Relaxed crystal structures

BaRuOsO6 (P-6c2), relaxed in r2SCAN:
{"group": "P-6c2", "cell": {"a": 5.28, "c": 11.212}, "sites": [["Ba", "2b", 0, 0, 0.25], ["Ru", "2c", "1/3", "2/3", 0], ["Os", "2e", "2/3", "1/3", 0], ["O", "12l", 0.3853, 0.0027, 0.0937]]}
